Relaxed crystal structures

SrZn15Si16As16P16 (C2), relaxed in r2SCANh:
{"group": "C2", "cell": {"a": 11.129, "b": 21.323, "c": 12.304, "beta": 116.34}, "sites": [["Sr", "2a", 0, 0, 0], ["Zn", "2a", 0, 0.5273, 0], ["Zn", "2b", 0, 0.1588, 0.5], ["Zn", "2b", 0, 0.6603, 0.5], ["Zn", "4c", 0.1237, 0.2757, 0.75], ["Zn", "4c", 0.1248, 0.7783, 0.7514], ["Zn", "4c", 0.1266, 0.4088, 0.2515], ["Zn", "4c", 0.1278, 0.9063, 0.258], ["Zn", "4c", 0.2418, 0.0274, 0.4908], ["Zn", "4c", 0.2464, 0.6587, 0.9987], ["Si", "2a", 0, 0.2742, 0], ["Si", "2a", 0, 0.7795, 0], ["Si", "2b", 0, 0.4073, 0.5], ["Si", "2b", 0, 0.9074, 0.5], ["Si", "4c", 0.1053, 0.5287, 0.7384], ["Si", "4c", 0.126, 0.6581, 0.2508], ["Si", "4c", 0.1268, 0.1568, 0.2503], ["Si", "4c", 0.1292, 0.0302, 0.75], ["Si", "4c", 0.2356, 0.4055, 0.9938], ["Si", "4c", 0.2494, 0.2779, 0.4984], ["As", "4c", 0.0557, 0.5934, 0.8671], ["As", "4c", 0.058, 0.3395, 0.8795], ["As", "4c", 0.0623, 0.0963, 0.8641], ["As", "4c", 0.0691, 0.8463, 0.8858], ["As", "4c", 0.1825, 0.3409, 0.6174], ["As", "4c", 0.1835, 0.8432, 0.6187], ["As", "4c", 0.1878, 0.5934, 0.6309], ["As", "4c", 0.1921, 0.0935, 0.6279], ["P", "4c", 0.0464, 0.9687, 0.3718], ["P", "4c", 0.0683, 0.4683, 0.3862], ["P", "4c", 0.0724, 0.7194, 0.3741], ["P", "4c", 0.0754, 0.2173, 0.3752], ["P", "4c", 0.176, 0.7189, 0.1243], ["P", "4c", 0.1797, 0.2168, 0.125], ["P", "4c", 0.1953, 0.4686, 0.1238], ["P", "4c", 0.2499, 0.4546, 0.8397]]}

Zn15TlSi16As16P16 (C2), relaxed in r2SCANh:
{"group": "C2", "cell": {"a": 11.061, "b": 21.331, "c": 12.296, "beta": 116.66}, "sites": [["Zn", "2a", 0, 0, 0], ["Zn", "2a", 0, 0.5005, 0], ["Zn", "2b", 0, 0.3674, 0.5], ["Zn", "4c", 0.1244, 0.7481, 0.7535], ["Zn", "4c", 0.1247, 0.1172, 0.2499], ["Zn", "4c", 0.1254, 0.2495, 0.7506], ["Zn", "4c", 0.1247, 0.6176, 0.2499], ["Zn", "4c", 0.244, 0.5018, 0.4962], ["Zn", "4c", 0.2483, 0.8673, 0.9972], ["Tl", "2b", 0, 0.868, 0.5], ["Si", "2a", 0, 0.248, 0], ["Si", "2a", 0, 0.7477, 0], ["Si", "2b", 0, 0.1184, 0.5], ["Si", "2b", 0, 0.6198, 0.5], ["Si", "4c", 0.1181, 0.3694, 0.2461], ["Si", "4c", 0.1253, 0.4985, 0.7504], ["Si", "4c", 0.1274, 0.8683, 0.2467], ["Si", "4c", 0.1281, 0.9994, 0.7529], ["Si", "4c", 0.2465, 0.2469, 0.5003], ["Si", "4c", 0.2494, 0.6193, 0.9996], ["As", "4c", 0.0581, 0.4336, 0.3687], ["As", "4c", 0.0637, 0.1828, 0.3802], ["As", "4c", 0.0664, 0.684, 0.3814], ["As", "4c", 0.0664, 0.9393, 0.3594], ["As", "4c", 0.1838, 0.1831, 0.1189], ["As", "4c", 0.1843, 0.6836, 0.1193], ["As", "4c", 0.1893, 0.4336, 0.1307], ["As", "4c", 0.1912, 0.9339, 0.1286], ["P", "4c", 0.0513, 0.8085, 0.8749], ["P", "4c", 0.0567, 0.3084, 0.8778], ["P", "4c", 0.0723, 0.5589, 0.8746], ["P", "4c", 0.0737, 0.0591, 0.8761], ["P", "4c", 0.1766, 0.5594, 0.6252], ["P", "4c", 0.1777, 0.0586, 0.6254], ["P", "4c", 0.1965, 0.3087, 0.6249], ["P", "4c", 0.2136, 0.8035, 0.6365]]}

Zn15Si17As16P16 (C2), no spin, relaxed in r2SCANh:
{"group": "C2", "cell": {"a": 11.072, "b": 21.126, "c": 12.208, "beta": 115.79}, "sites": [["Zn", "2a", 0, 0, 0], ["Zn", "2a", 0, 0.5032, 0], ["Zn", "2b", 0, 0.3691, 0.5], ["Zn", "4c", 0.1289, 0.7516, 0.7492], ["Zn", "4c", 0.1236, 0.1169, 0.2506], ["Zn", "4c", 0.1277, 0.2506, 0.7515], ["Zn", "4c", 0.1231, 0.6198, 0.2521], ["Zn", "4c", 0.2499, 0.4981, 0.4959], ["Zn", "4c", 0.2395, 0.8695, 0.994], ["Si", "2b", 0, 0.8543, 0.5], ["Si", "2a", 0, 0.2486, 0], ["Si", "2a", 0, 0.7482, 0], ["Si", "2b", 0, 0.1215, 0.5], ["Si", "2b", 0, 0.6199, 0.5], ["Si", "4c", 0.1047, 0.37, 0.2362], ["Si", "4c", 0.1279, 0.4994, 0.7496], ["Si", "4c", 0.1262, 0.8681, 0.2544], ["Si", "4c", 0.1292, 0.9972, 0.7472], ["Si", "4c", 0.2486, 0.2507, 0.4945], ["Si", "4c", 0.2516, 0.6197, 1.0008], ["As", "4c", 0.0548, 0.4353, 0.3651], ["As", "4c", 0.0646, 0.186, 0.3785], ["As", "4c", 0.0647, 0.6876, 0.3832], ["As", "4c", 0.0549, 0.9307, 0.3766], ["As", "4c", 0.183, 0.1843, 0.1205], ["As", "4c", 0.1836, 0.6844, 0.1191], ["As", "4c", 0.1866, 0.4356, 0.128], ["As", "4c", 0.1881, 0.9349, 0.1342], ["P", "4c", 0.0488, 0.8091, 0.8719], ["P", "4c", 0.0684, 0.3098, 0.8859], ["P", "4c", 0.0744, 0.5611, 0.8736], ["P", "4c", 0.0734, 0.0579, 0.8733], ["P", "4c", 0.179, 0.5592, 0.6226], ["P", "4c", 0.1778, 0.0612, 0.6239], ["P", "4c", 0.196, 0.3097, 0.6222], ["P", "4c", 0.2164, 0.8155, 0.6388]]}

Zn16Si15CAs16P16 (C2), relaxed in r2SCANh:
{"group": "C2", "cell": {"a": 10.968, "b": 21.205, "c": 12.182, "beta": 116.75}, "sites": [["Zn", "2a", 0, 0, 0], ["Zn", "2a", 0, 0.4995, 0], ["Zn", "2b", 0, 0.3637, 0.5], ["Zn", "2b", 0, 0.8697, 0.5], ["Zn", "4c", 0.1217, 0.6174, 0.2543], ["Zn", "4c", 0.1224, 0.7475, 0.7465], ["Zn", "4c", 0.1257, 0.2499, 0.75], ["Zn", "4c", 0.1359, 0.1178, 0.2565], ["Zn", "4c", 0.2431, 0.5029, 0.4987], ["Zn", "4c", 0.2499, 0.8686, 0.0016], ["Si", "2a", 0, 0.2481, 0], ["Si", "2a", 0, 0.748, 0], ["Si", "2b", 0, 0.1195, 0.5], ["Si", "4c", 0.1194, 0.501, 0.7426], ["Si", "4c", 0.1231, 0.9986, 0.7493], ["Si", "4c", 0.1251, 0.8696, 0.2513], ["Si", "4c", 0.126, 0.3693, 0.25], ["Si", "4c", 0.2436, 0.745, 0.502], ["Si", "4c", 0.2483, 0.1192, 0.997], ["C", "2b", 0, 0.6179, 0.5], ["As", "4c", 0.0559, 0.6756, 0.3929], ["As", "4c", 0.0601, 0.4323, 0.3711], ["As", "4c", 0.0644, 0.9359, 0.3718], ["As", "4c", 0.0652, 0.1838, 0.3797], ["As", "4c", 0.1836, 0.6832, 0.1224], ["As", "4c", 0.1854, 0.1837, 0.1181], ["As", "4c", 0.1917, 0.434, 0.1309], ["As", "4c", 0.1931, 0.936, 0.1357], ["P", "4c", 0.0524, 0.3089, 0.8748], ["P", "4c", 0.0527, 0.8083, 0.8739], ["P", "4c", 0.0676, 0.0595, 0.8719], ["P", "4c", 0.0739, 0.5585, 0.876], ["P", "4c", 0.154, 0.5664, 0.6072], ["P", "4c", 0.1775, 0.059, 0.6253], ["P", "4c", 0.1953, 0.8089, 0.6254], ["P", "4c", 0.2029, 0.3058, 0.6242]]}

Zn16GeSi15As16P16 (C2), relaxed in r2SCANh:
{"group": "C2", "cell": {"a": 11.02, "b": 21.393, "c": 12.247, "beta": 116.72}, "sites": [["Zn", "2a", 0, 0, 0], ["Zn", "2a", 0, 0.499, 0], ["Zn", "2b", 0, 0.3674, 0.5], ["Zn", "2b", 0, 0.8672, 0.5], ["Zn", "4c", 0.1236, 0.7498, 0.7496], ["Zn", "4c", 0.1247, 0.1167, 0.2506], ["Zn", "4c", 0.1253, 0.2498, 0.7489], ["Zn", "4c", 0.1253, 0.6174, 0.25], ["Zn", "4c", 0.2489, 0.8681, 0], ["Zn", "4c", 0.2498, 0.9997, 0.4999], ["Ge", "2a", 0, 0.2474, 0], ["Si", "2a", 0, 0.7479, 0], ["Si", "2b", 0, 0.1192, 0.5], ["Si", "2b", 0, 0.6192, 0.5], ["Si", "4c", 0.125, 0.3696, 0.2509], ["Si", "4c", 0.1248, 0.4979, 0.7497], ["Si", "4c", 0.125, 0.8693, 0.2503], ["Si", "4c", 0.1251, 0.9978, 0.7498], ["Si", "4c", 0.2486, 0.6187, 0.9998], ["Si", "4c", 0.2497, 0.2478, 0.4993], ["As", "4c", 0.06, 0.4338, 0.3702], ["As", "4c", 0.0597, 0.9335, 0.3697], ["As", "4c", 0.0649, 0.1834, 0.3803], ["As", "4c", 0.0659, 0.6835, 0.381], ["As", "4c", 0.1848, 0.6836, 0.1194], ["As", "4c", 0.1895, 0.1816, 0.1229], ["As", "4c", 0.1905, 0.4333, 0.131], ["As", "4c", 0.1898, 0.9339, 0.1311], ["P", "4c", 0.0522, 0.8087, 0.8752], ["P", "4c", 0.0543, 0.3102, 0.8723], ["P", "4c", 0.0716, 0.558, 0.8747], ["P", "4c", 0.0735, 0.0584, 0.8751], ["P", "4c", 0.1772, 0.0586, 0.625], ["P", "4c", 0.1769, 0.5584, 0.6247], ["P", "4c", 0.198, 0.3086, 0.6243], ["P", "4c", 0.1979, 0.8084, 0.6254]]}

CaZn15Si16As16P16 (C2), relaxed in r2SCANh:
{"group": "C2", "cell": {"a": 11.111, "b": 21.32, "c": 12.293, "beta": 116.48}, "sites": [["Ca", "2a", 0, 0, 0], ["Zn", "2a", 0, 0.5179, 0], ["Zn", "2b", 0, 0.1496, 0.5], ["Zn", "2b", 0, 0.6508, 0.5], ["Zn", "4c", 0.124, 0.2666, 0.75], ["Zn", "4c", 0.125, 0.7686, 0.7513], ["Zn", "4c", 0.1263, 0.3994, 0.2511], ["Zn", "4c", 0.127, 0.8982, 0.2547], ["Zn", "4c", 0.2438, 0.0178, 0.4927], ["Zn", "4c", 0.2471, 0.6495, 0.9989], ["Si", "2a", 0, 0.2659, 0], ["Si", "2a", 0, 0.77, 0], ["Si", "2b", 0, 0.3978, 0.5], ["Si", "2b", 0, 0.898, 0.5], ["Si", "4c", 0.1088, 0.5193, 0.7405], ["Si", "4c", 0.1258, 0.6487, 0.2506], ["Si", "4c", 0.1265, 0.1478, 0.2509], ["Si", "4c", 0.1287, 0.0204, 0.7493], ["Si", "4c", 0.239, 0.3965, 0.9955], ["Si", "4c", 0.2499, 0.269, 0.4994], ["As", "4c", 0.0564, 0.584, 0.8675], ["As", "4c", 0.0597, 0.331, 0.8798], ["As", "4c", 0.062, 0.0866, 0.8636], ["As", "4c", 0.0682, 0.8363, 0.8845], ["As", "4c", 0.1834, 0.3324, 0.6185], ["As", "4c", 0.1837, 0.8338, 0.6187], ["As", "4c", 0.1881, 0.5839, 0.6307], ["As", "4c", 0.192, 0.0841, 0.6279], ["P", "4c", 0.0476, 0.9591, 0.3725], ["P", "4c", 0.0648, 0.4586, 0.3837], ["P", "4c", 0.0724, 0.7098, 0.3741], ["P", "4c", 0.0751, 0.2084, 0.3757], ["P", "4c", 0.1763, 0.7094, 0.1243], ["P", "4c", 0.1789, 0.2077, 0.1251], ["P", "4c", 0.1957, 0.4591, 0.1243], ["P", "4c", 0.2359, 0.95, 0.1494]]}

Zn15SnSi16As16P16 (C2), relaxed in r2SCANh:
{"group": "C2", "cell": {"a": 11.112, "b": 21.24, "c": 12.249, "beta": 115.9}, "sites": [["Zn", "2a", 0, 0, 0], ["Zn", "2a", 0, 0.4972, 0], ["Zn", "2b", 0, 0.8661, 0.5], ["Zn", "4c", 0.1232, 0.614, 0.25], ["Zn", "4c", 0.1237, 0.1172, 0.2522], ["Zn", "4c", 0.1284, 0.2463, 0.7536], ["Zn", "4c", 0.1278, 0.7476, 0.7518], ["Zn", "4c", 0.2394, 0.3663, 0.9916], ["Zn", "4c", 0.2461, 0.997, 0.4961], ["Sn", "2b", 0, 0.3477, 0.5], ["Si", "2a", 0, 0.2456, 0], ["Si", "2a", 0, 0.7458, 0], ["Si", "2b", 0, 0.118, 0.5], ["Si", "2b", 0, 0.6157, 0.5], ["Si", "4c", 0.1021, 0.8673, 0.2356], ["Si", "4c", 0.1273, 0.9968, 0.7502], ["Si", "4c", 0.1282, 0.3665, 0.2523], ["Si", "4c", 0.1294, 0.4954, 0.7497], ["Si", "4c", 0.2404, 0.7456, 0.4931], ["Si", "4c", 0.249, 0.6169, 0.9992], ["As", "4c", 0.0545, 0.9323, 0.3657], ["As", "4c", 0.0599, 0.4333, 0.3686], ["As", "4c", 0.0602, 0.6806, 0.3783], ["As", "4c", 0.0674, 0.1852, 0.3849], ["As", "4c", 0.1824, 0.6805, 0.1191], ["As", "4c", 0.1833, 0.1817, 0.1187], ["As", "4c", 0.1866, 0.9324, 0.129], ["As", "4c", 0.19, 0.4321, 0.1313], ["P", "4c", 0.0472, 0.3067, 0.8714], ["P", "4c", 0.0702, 0.8069, 0.8873], ["P", "4c", 0.0734, 0.0584, 0.8736], ["P", "4c", 0.075, 0.5556, 0.8748], ["P", "4c", 0.1772, 0.0573, 0.6234], ["P", "4c", 0.1788, 0.5571, 0.6245], ["P", "4c", 0.1953, 0.8071, 0.6224], ["P", "4c", 0.2385, 0.3023, 0.6532]]}

Zn15SnSi16As16P16 (C2), relaxed in HSEsol:
{"group": "C2", "cell": {"a": 11.066, "b": 21.126, "c": 12.192, "beta": 115.86}, "sites": [["Zn", "2a", 0, 0, 0], ["Zn", "2a", 0, 0.4966, 0], ["Zn", "2b", 0, 0.8657, 0.5], ["Zn", "4c", 0.1231, 0.6134, 0.2501], ["Zn", "4c", 0.1238, 0.1169, 0.2524], ["Zn", "4c", 0.1284, 0.2459, 0.7534], ["Zn", "4c", 0.1278, 0.7473, 0.7516], ["Zn", "4c", 0.2385, 0.366, 0.9912], ["Zn", "4c", 0.2468, 0.9961, 0.4961], ["Sn", "2b", 0, 0.3457, 0.5], ["Si", "2a", 0, 0.2451, 0], ["Si", "2a", 0, 0.7454, 0], ["Si", "2b", 0, 0.1174, 0.5], ["Si", "2b", 0, 0.6154, 0.5], ["Si", "4c", 0.1008, 0.8672, 0.2344], ["Si", "4c", 0.1275, 0.9964, 0.7502], ["Si", "4c", 0.1282, 0.366, 0.2528], ["Si", "4c", 0.1295, 0.4947, 0.7493], ["Si", "4c", 0.241, 0.7454, 0.4928], ["Si", "4c", 0.2486, 0.6164, 0.999], ["As", "4c", 0.0545, 0.932, 0.3656], ["As", "4c", 0.0592, 0.4322, 0.3696], ["As", "4c", 0.0604, 0.6804, 0.3781], ["As", "4c", 0.0672, 0.1849, 0.385], ["As", "4c", 0.1822, 0.6801, 0.1193], ["As", "4c", 0.1835, 0.1813, 0.1188], ["As", "4c", 0.1862, 0.9322, 0.1285], ["As", "4c", 0.1898, 0.4317, 0.1316], ["P", "4c", 0.0469, 0.3062, 0.8711], ["P", "4c", 0.0712, 0.8065, 0.8879], ["P", "4c", 0.0735, 0.0582, 0.8734], ["P", "4c", 0.0748, 0.5549, 0.8745], ["P", "4c", 0.1775, 0.0568, 0.6232], ["P", "4c", 0.1789, 0.5569, 0.6244], ["P", "4c", 0.1954, 0.8067, 0.6221], ["P", "4c", 0.2386, 0.3024, 0.654]]}

Zn16Si16As16P15N (C2), relaxed in r2SCANh:
{"group": "C2", "cell": {"a": 21.219, "b": 10.965, "c": 15.153, "beta": 134.2}, "sites": [["Zn", "4c", 0.0033, 0, 0.1249], ["Zn", "4c", 0.0027, 0.4993, 0.1285], ["Zn", "4c", 0.1079, 0.2681, 0.6113], ["Zn", "4c", 0.1223, 0.7512, 0.6265], ["Zn", "4c", 0.1266, 0.748, 0.8695], ["Zn", "4c", 0.1288, 0.253, 0.8755], ["Zn", "4c", 0.2449, 0.0004, 0.3745], ["Zn", "4c", 0.248, 0.5032, 0.3755], ["Si", "4c", 0.0015, 0.4876, 0.6049], ["Si", "4c", 0.0018, 0.0026, 0.6243], ["Si", "4c", 0.123, 0.2515, 0.1249], ["Si", "4c", 0.124, 0.749, 0.1263], ["Si", "4c", 0.1254, 0.7467, 0.3765], ["Si", "4c", 0.1265, 0.252, 0.3752], ["Si", "4c", 0.2466, 0.0039, 0.8727], ["Si", "4c", 0.2486, 0.5003, 0.8751], ["As", "4c", 0.0029, 0.3771, 0.2649], ["As", "4c", 0.0032, 0.8755, 0.2571], ["As", "4c", 0.1207, 0.1314, 0.4966], ["As", "4c", 0.1209, 0.6199, 0.4975], ["As", "4c", 0.1276, 0.1262, 0.0051], ["As", "4c", 0.128, 0.6258, 0.0046], ["As", "4c", 0.2473, 0.3766, 0.2444], ["As", "4c", 0.2493, 0.8752, 0.2468], ["P", "2a", 0, 0.3674, 0], ["P", "2a", 0, 0.8648, 0], ["P", "2b", 0, 0.8859, 0.5], ["P", "4c", 0.1222, 0.6081, 0.7437], ["P", "4c", 0.1231, 0.1208, 0.746], ["P", "4c", 0.1241, 0.1363, 0.2496], ["P", "4c", 0.1244, 0.6341, 0.2507], ["P", "4c", 0.2481, 0.8643, 0.5], ["P", "4c", 0.2478, 0.8863, 0.9966], ["N", "2b", 0, 0.4066, 0.5]]}

Zn16Si16As15P16N (C2), no spin, relaxed in r2SCANh:
{"group": "C2", "cell": {"a": 21.185, "b": 10.87, "c": 15.177, "beta": 133.95}, "sites": [["Zn", "4c", -0.0039, 0, 0.1253], ["Zn", "4c", -0.0049, 0.4992, 0.1296], ["Zn", "4c", 0.1103, 0.2718, 0.6076], ["Zn", "4c", 0.1301, 0.7514, 0.6275], ["Zn", "4c", 0.1193, 0.7479, 0.8695], ["Zn", "4c", 0.1217, 0.2533, 0.8756], ["Zn", "4c", 0.2522, -0.0002, 0.3743], ["Zn", "4c", 0.256, 0.5044, 0.3761], ["Si", "4c", -0.0011, 0.4857, 0.6029], ["Si", "4c", -0.002, 0.0031, 0.6242], ["Si", "4c", 0.1264, 0.2521, 0.125], ["Si", "4c", 0.128, 0.7493, 0.1271], ["Si", "4c", 0.1213, 0.7453, 0.3771], ["Si", "4c", 0.123, 0.2525, 0.3759], ["Si", "4c", 0.2502, 0.0047, 0.872], ["Si", "4c", 0.2527, 0.5004, 0.8754], ["P", "4c", 0.005, 0.3764, 0.271], ["P", "4c", 0.0057, 0.8753, 0.2623], ["P", "4c", 0.1181, 0.1328, 0.4925], ["P", "4c", 0.118, 0.6184, 0.4941], ["P", "4c", 0.1298, 0.1266, 0.0098], ["P", "4c", 0.1303, 0.6261, 0.0096], ["P", "4c", 0.245, 0.3771, 0.24], ["P", "4c", 0.2481, 0.8747, 0.243], ["As", "2a", 0, 0.3733, 0], ["As", "2a", 0, 0.8698, 0], ["As", "2b", 0, 0.881, 0.5], ["As", "4c", 0.1222, 0.6119, 0.7438], ["As", "4c", 0.1228, 0.1268, 0.7452], ["As", "4c", 0.1241, 0.1317, 0.25], ["As", "4c", 0.1243, 0.6288, 0.2511], ["As", "4c", 0.2474, 0.8687, 0.4997], ["As", "4c", 0.2474, 0.8821, 0.9957], ["N", "2b", 0, 0.4053, 0.5]]}

Zn15PbSi16As16P16 (C2), relaxed in r2SCANh:
{"group": "C2", "cell": {"a": 11.114, "b": 21.321, "c": 12.277, "beta": 116.18}, "sites": [["Zn", "2a", 0, 0, 0], ["Zn", "2a", 0, 0.4984, 0], ["Zn", "2b", 0, 0.8668, 0.5], ["Zn", "4c", 0.1242, 0.1178, 0.2516], ["Zn", "4c", 0.1235, 0.6153, 0.2499], ["Zn", "4c", 0.1267, 0.2464, 0.7549], ["Zn", "4c", 0.1269, 0.7483, 0.7516], ["Zn", "4c", 0.2415, 0.3669, 0.9917], ["Zn", "4c", 0.2441, 0.999, 0.4962], ["Pb", "2b", 0, 0.3513, 0.5], ["Si", "2a", 0, 0.2467, 0], ["Si", "2a", 0, 0.7467, 0], ["Si", "2b", 0, 0.1193, 0.5], ["Si", "2b", 0, 0.6152, 0.5], ["Si", "4c", 0.1058, 0.8677, 0.2385], ["Si", "4c", 0.1264, 0.9976, 0.7505], ["Si", "4c", 0.1289, 0.3682, 0.2504], ["Si", "4c", 0.1288, 0.4968, 0.7511], ["Si", "4c", 0.2388, 0.7456, 0.4942], ["Si", "4c", 0.2495, 0.6178, 0.9994], ["As", "4c", 0.0553, 0.9328, 0.3666], ["As", "4c", 0.0595, 0.6803, 0.3792], ["As", "4c", 0.0636, 0.4373, 0.3636], ["As", "4c", 0.0685, 0.1855, 0.3848], ["As", "4c", 0.1834, 0.1826, 0.1187], ["As", "4c", 0.1829, 0.6812, 0.1185], ["As", "4c", 0.1874, 0.9328, 0.1303], ["As", "4c", 0.1911, 0.433, 0.1293], ["P", "4c", 0.0473, 0.3078, 0.8719], ["P", "4c", 0.0679, 0.8078, 0.8858], ["P", "4c", 0.0727, 0.0589, 0.874], ["P", "4c", 0.0754, 0.557, 0.8755], ["P", "4c", 0.1762, 0.0586, 0.6241], ["P", "4c", 0.1791, 0.5572, 0.6251], ["P", "4c", 0.1954, 0.808, 0.6232], ["P", "4c", 0.2428, 0.2976, 0.6559]]}

Zn15SnSi16As16P16 (C2), no spin, relaxed in r2SCANh:
{"group": "C2", "cell": {"a": 11.111, "b": 21.24, "c": 12.25, "beta": 115.9}, "sites": [["Zn", "2a", 0, 0, 0], ["Zn", "2a", 0, 0.4972, 0], ["Zn", "2b", 0, 0.8661, 0.5], ["Zn", "4c", 0.1232, 0.614, 0.25], ["Zn", "4c", 0.1237, 0.1172, 0.2522], ["Zn", "4c", 0.1284, 0.2463, 0.7536], ["Zn", "4c", 0.1278, 0.7476, 0.7518], ["Zn", "4c", 0.2394, 0.3663, 0.9916], ["Zn", "4c", 0.2461, 0.997, 0.4961], ["Sn", "2b", 0, 0.3477, 0.5], ["Si", "2a", 0, 0.2456, 0], ["Si", "2a", 0, 0.7458, 0], ["Si", "2b", 0, 0.118, 0.5], ["Si", "2b", 0, 0.6157, 0.5], ["Si", "4c", 0.1021, 0.8673, 0.2356], ["Si", "4c", 0.1273, 0.9968, 0.7502], ["Si", "4c", 0.1282, 0.3665, 0.2523], ["Si", "4c", 0.1294, 0.4954, 0.7497], ["Si", "4c", 0.2404, 0.7456, 0.4931], ["Si", "4c", 0.249, 0.6169, 0.9992], ["As", "4c", 0.0545, 0.9323, 0.3657], ["As", "4c", 0.0599, 0.4333, 0.3686], ["As", "4c", 0.0602, 0.6806, 0.3783], ["As", "4c", 0.0674, 0.1852, 0.3849], ["As", "4c", 0.1824, 0.6805, 0.1191], ["As", "4c", 0.1833, 0.1817, 0.1187], ["As", "4c", 0.1866, 0.9324, 0.129], ["As", "4c", 0.19, 0.4321, 0.1313], ["P", "4c", 0.0472, 0.3067, 0.8714], ["P", "4c", 0.0702, 0.8069, 0.8873], ["P", "4c", 0.0734, 0.0584, 0.8736], ["P", "4c", 0.075, 0.5556, 0.8748], ["P", "4c", 0.1772, 0.0573, 0.6234], ["P", "4c", 0.1788, 0.5571, 0.6245], ["P", "4c", 0.1953, 0.8071, 0.6224], ["P", "4c", 0.2385, 0.3023, 0.6532]]}
